Relaxed structures: GaAs0.6875P0.3125/AlAs0.5625P0.4375 on AlAs0.625P0.375(001)

Each layer is strained to the substrate's lattice, and an alloy is one quasirandom cell.

Bulk GaAs0.6875P0.3125, strained in its (001) plane (11 As, 16 Ga and 5 P atoms), relaxed in r2SCAN+rVV10:
32
Lattice="7.9055 0 0 0 7.9055 0 0 0 11.154" pbc="T T T"
Ga 3.956 3.954 0.623
Ga 4.003 7.903 0.648
Ga 7.904 3.997 0.657
Ga 7.855 7.86 0.687
As 1.985 3.96 2.055
As 5.922 3.959 2.057
As 1.985 7.899 2.054
P 5.921 7.897 2.053
Ga 5.929 1.93 3.425
Ga 5.922 5.973 3.434
Ga 1.976 1.981 3.475
Ga 1.983 5.925 3.484
As 3.969 1.979 4.88
As 7.889 1.978 4.88
As 3.969 5.927 4.879
As 7.889 5.928 4.88
Ga 7.903 0 6.296
Ga 4.004 3.96 6.317
Ga 7.852 3.953 6.326
Ga 3.955 7.899 6.284
As 1.982 3.962 7.704
P 5.921 3.962 7.707
As 1.984 7.897 7.704
As 5.921 7.898 7.706
Ga 2.022 1.972 9.111
Ga 5.885 2.021 9.063
Ga 1.978 5.934 9.149
Ga 5.926 5.886 9.102
P 3.969 1.977 10.457
As 7.891 1.974 10.456
P 3.968 5.929 10.457
P 7.89 5.93 10.456

Bulk AlAs0.5625P0.4375, strained in its (001) plane (16 Al, 9 As and 7 P atoms), relaxed in r2SCAN+rVV10:
32
Lattice="7.9055 0 0 0 7.9055 0 0 0 11.1182" pbc="T T T"
Al 3.963 3.955 0.613
Al 4 7.902 0.648
Al 7.897 4.001 0.657
Al 7.857 7.857 0.693
As 1.992 3.968 2.061
As 5.915 3.967 2.064
As 1.991 7.89 2.058
P 5.914 7.889 2.059
Al 5.926 1.933 3.418
Al 1.978 1.974 3.473
Al 2.025 5.932 3.518
Al 5.882 5.97 3.464
As 3.974 1.97 4.878
As 7.883 1.97 4.876
P 3.976 5.936 4.876
As 7.885 5.935 4.874
Al 4.003 4.001 6.258
Al 7.854 3.955 6.303
Al 3.997 7.858 6.266
Al 7.86 7.903 6.312
As 1.991 3.968 7.665
P 5.913 3.967 7.67
As 1.991 7.891 7.664
P 5.913 7.891 7.671
Al 5.882 1.976 8.99
Al 5.925 5.929 9.034
Al 2.025 1.97 9.069
Al 1.978 5.936 9.113
P 3.977 1.968 10.413
As 7.883 1.968 10.411
P 3.975 5.937 10.411
P 7.882 5.938 10.409

A superlattice of the two layers (24 Al, 33 As, 24 Ga and 15 P atoms), relaxed in r2SCAN:
96
Lattice="7.9055 0 0 0 7.9055 0 0 0 33.4091" pbc="T T T"
Ga 3.965 3.989 0.637
Ga 7.894 3.958 0.662
Ga 3.991 7.873 0.7
Ga 7.866 7.9 0.73
As 1.982 3.958 2.057
As 5.924 3.958 2.075
As 1.982 7.901 2.102
P 5.923 7.9 2.081
Ga 5.921 1.932 3.445
Ga 1.983 1.991 3.494
Ga 1.973 5.914 3.5
Ga 5.932 5.972 3.451
As 3.968 1.981 4.9
As 7.889 1.98 4.888
As 3.969 5.923 4.883
As 7.889 5.925 4.901
Ga 7.904 0.002 6.305
Ga 4.005 3.963 6.324
Ga 7.851 3.95 6.334
Ga 3.954 7.894 6.29
As 1.983 3.961 7.705
P 5.921 3.961 7.71
As 1.985 7.896 7.709
As 5.921 7.897 7.71
Ga 2.024 1.973 9.107
Ga 5.886 2.021 9.062
Ga 1.978 5.931 9.146
Ga 5.927 5.884 9.1
As 7.893 1.978 10.45
P 7.891 5.926 10.45
P 3.97 1.98 10.45
P 3.967 5.924 10.452
Ga 0.001 3.997 11.809
Ga 3.953 3.953 11.775
Ga 4.006 7.904 11.783
Ga 7.852 7.86 11.82
As 1.985 3.959 13.213
As 5.922 3.958 13.201
As 1.984 7.899 13.169
P 5.921 7.897 13.186
Ga 5.936 1.927 14.559
Ga 1.969 1.957 14.605
Ga 1.989 5.948 14.613
Ga 5.915 5.976 14.567
As 3.967 1.955 16.001
As 7.891 1.955 16.021
As 3.967 5.95 16.024
As 7.891 5.95 16.001
Al 3.961 3.946 17.399
Al 7.898 3.964 17.406
Al 3.991 0.005 17.459
Al 7.865 7.894 17.466
As 1.981 3.96 18.827
As 5.924 3.959 18.828
As 1.981 7.899 18.849
P 5.924 7.898 18.835
Al 5.928 1.936 20.192
Al 5.891 5.968 20.221
Al 1.976 1.98 20.251
Al 2.017 5.927 20.28
As 3.975 1.973 21.642
As 7.882 1.972 21.645
P 3.977 5.934 21.624
As 7.884 5.934 21.637
Al 4.004 4.004 23.009
Al 3.998 7.855 23.015
Al 7.854 3.957 23.06
Al 7.86 7.902 23.067
As 1.992 3.969 24.411
P 5.912 3.969 24.416
As 1.992 7.89 24.41
P 5.912 7.89 24.416
Al 5.882 1.978 25.727
Al 2.026 1.971 25.807
Al 5.925 5.928 25.772
Al 1.979 5.935 25.852
P 3.979 1.971 27.142
As 7.883 1.971 27.144
P 3.976 5.935 27.142
P 7.881 5.936 27.139
Al 3.964 3.955 28.459
Al 7.896 4.004 28.505
Al 4.003 7.903 28.483
Al 7.854 7.856 28.529
As 1.993 3.971 29.902
As 5.913 3.969 29.91
As 1.992 7.888 29.874
P 5.912 7.887 29.894
Al 5.929 1.929 31.248
Al 1.975 1.962 31.286
Al 2.036 5.946 31.341
Al 5.872 5.976 31.302
As 3.965 1.957 32.684
As 7.892 1.955 32.685
P 3.967 5.952 32.709
As 7.894 5.952 32.679
